Relaxed surfaces of Pd4Sb (C2/m)

Miller indices refer to the conventional cell with roughly a = 9.7 Å, b = 5.7 Å, c = 12.1 Å, beta = 106.0°. A slab's termination, or an adsorbate's site, needn't be the most stable one. Unless it was free, the lattice is the bulk crystal's, which may come from another functional.

A (001) slab with H added as an adsorbate (1 H, 16 Pd and 4 Sb atoms), relaxed in r2SCAN with the first 12 atoms held:
21
Lattice="5.6209 0 0 -2.7543 4.8998 0 0 0 23.9215" pbc="T T F"
Pd -1.312 2.406 6.128
Sb 1.497 2.413 6.146
Pd -2.693 4.864 6.135
Pd 0.126 4.865 6.128
Pd 1.475 0.779 8.422
Sb 4.286 0.781 8.441
Pd 0.094 3.233 8.42
Pd 2.91 3.232 8.422
Pd 0.066 1.605 10.711
Pd 2.877 1.605 10.711
Pd -1.311 4.055 10.711
Pd 1.5 4.055 10.711
Sb 1.466 2.43 12.943
Pd -1.343 2.441 12.999
Pd -2.708 4.873 13.005
Pd 0.081 4.875 12.999
Sb 4.26 0.796 15.212
Pd 1.449 0.809 15.346
Pd 0.079 3.242 15.331
Pd 2.872 3.24 15.346
H 1.467 2.43 16.22

A (001) slab with H added as an adsorbate (1 H, 16 Pd and 4 Sb atoms), relaxed in r2SCAN with the first 12 atoms held:
21
Lattice="5.6209 0 0 -2.7543 4.8998 0 0 0 23.9215" pbc="T T F"
Pd -1.312 2.406 6.128
Sb 1.497 2.413 6.146
Pd -2.693 4.864 6.135
Pd 0.126 4.865 6.128
Pd 1.475 0.779 8.422
Sb 4.286 0.781 8.441
Pd 0.094 3.233 8.42
Pd 2.91 3.232 8.422
Pd 0.066 1.605 10.711
Pd 2.877 1.605 10.711
Pd -1.311 4.055 10.711
Pd 1.5 4.055 10.711
Sb 1.468 2.429 12.949
Pd -1.343 2.435 12.995
Pd -2.712 4.875 13.002
Pd 0.086 4.878 12.995
Pd 1.454 0.83 15.34
Sb 4.261 0.796 15.254
Pd 0.107 3.226 15.32
Pd 2.855 3.226 15.34
H -1.323 4.062 15.943

A (001) slab with S added as an adsorbate (16 Pd, 1 S and 4 Sb atoms), relaxed in r2SCAN with the first 12 atoms held:
21
Lattice="5.6209 0 0 -2.7543 4.8998 0 0 0 23.9215" pbc="T T F"
Pd -1.312 2.406 6.128
Sb 1.497 2.413 6.146
Pd -2.693 4.864 6.135
Pd 0.126 4.865 6.128
Pd 1.475 0.779 8.422
Sb 4.286 0.781 8.441
Pd 0.094 3.233 8.42
Pd 2.91 3.232 8.422
Pd 0.066 1.605 10.711
Pd 2.877 1.605 10.711
Pd -1.311 4.055 10.711
Pd 1.5 4.055 10.711
Sb 1.463 2.422 12.918
Pd 0.104 0.049 13.019
Pd 4.189 2.456 13.015
Pd 0.12 4.788 13.021
Sb 4.256 0.804 15.174
Pd 1.64 0.781 15.423
Pd -0.055 3.073 15.413
Pd 2.776 3.426 15.401
S 1.465 2.437 17.059

A (001) slab with S added as an adsorbate (16 Pd, 1 S and 4 Sb atoms), relaxed in r2SCAN with the first 12 atoms held:
21
Lattice="5.6209 0 0 -2.7543 4.8998 0 0 0 23.9215" pbc="T T F"
Pd -1.312 2.406 6.128
Sb 1.497 2.413 6.146
Pd -2.693 4.864 6.135
Pd 0.126 4.865 6.128
Pd 1.475 0.779 8.422
Sb 4.286 0.781 8.441
Pd 0.094 3.233 8.42
Pd 2.91 3.232 8.422
Pd 0.066 1.605 10.711
Pd 2.877 1.605 10.711
Pd -1.311 4.055 10.711
Pd 1.5 4.055 10.711
Sb 1.47 2.428 12.889
Pd -1.344 2.443 13.008
Pd -2.707 4.872 13.011
Pd 0.079 4.875 13.008
Sb 4.262 0.795 15.206
Pd 1.455 0.821 15.325
Pd 0.102 3.229 15.297
Pd 2.864 3.229 15.325
S -1.309 4.054 16.935

A (001) slab (16 Pd and 4 Sb atoms), relaxed in HSE06+D4 with the first 12 atoms held:
20
Lattice="5.6209 0 0 -2.7543 4.8998 0 0 0 23.9215" pbc="T T F"
Pd -1.312 2.406 6.128
Sb 1.497 2.413 6.146
Pd -2.693 4.864 6.135
Pd 0.126 4.865 6.128
Pd 1.475 0.779 8.422
Sb 4.286 0.781 8.441
Pd 0.094 3.233 8.42
Pd 2.91 3.232 8.422
Pd 0.066 1.605 10.711
Pd 2.877 1.605 10.711
Pd -1.311 4.055 10.711
Pd 1.5 4.055 10.711
Pd -1.343 2.432 12.947
Sb 1.466 2.431 12.899
Pd 0.089 4.879 12.947
Pd -2.715 4.877 12.95
Sb 4.257 0.798 15.105
Pd 1.447 0.81 15.212
Pd 0.077 3.243 15.204
Pd 2.87 3.242 15.212

A (001) slab with H added as an adsorbate (1 H, 16 Pd and 4 Sb atoms), relaxed in HSE06+D4 with the first 12 atoms held:
21
Lattice="5.6209 0 0 -2.7543 4.8998 0 0 0 23.9215" pbc="T T F"
Pd -1.312 2.406 6.128
Sb 1.497 2.413 6.146
Pd -2.693 4.864 6.135
Pd 0.126 4.865 6.128
Pd 1.475 0.779 8.422
Sb 4.286 0.781 8.441
Pd 0.094 3.233 8.42
Pd 2.91 3.232 8.422
Pd 0.066 1.605 10.711
Pd 2.877 1.605 10.711
Pd -1.311 4.055 10.711
Pd 1.5 4.055 10.711
Sb 1.466 2.431 12.89
Pd -1.343 2.443 12.95
Pd -2.706 4.872 12.956
Pd 0.079 4.874 12.95
Sb 4.259 0.797 15.077
Pd 0.086 3.238 15.247
Pd 1.449 0.82 15.259
Pd 2.862 3.235 15.259
H 1.467 2.43 16.114

A (001) slab with S added as an adsorbate (16 Pd, 1 S and 4 Sb atoms), relaxed in HSE06+D4 with the first 12 atoms held:
21
Lattice="5.6209 0 0 -2.7543 4.8998 0 0 0 23.9215" pbc="T T F"
Pd -1.312 2.406 6.128
Sb 1.497 2.413 6.146
Pd -2.693 4.864 6.135
Pd 0.126 4.865 6.128
Pd 1.475 0.779 8.422
Sb 4.286 0.781 8.441
Pd 0.094 3.233 8.42
Pd 2.91 3.232 8.422
Pd 0.066 1.605 10.711
Pd 2.877 1.605 10.711
Pd -1.311 4.055 10.711
Pd 1.5 4.055 10.711
Sb 1.464 2.423 12.867
Pd 0.119 0.07 12.976
Pd 4.166 2.458 12.969
Pd 0.133 4.77 12.975
Sb 4.263 0.807 15.072
Pd 1.68 0.798 15.325
Pd -0.051 3.044 15.308
Pd 2.76 3.449 15.312
S 1.466 2.44 16.925
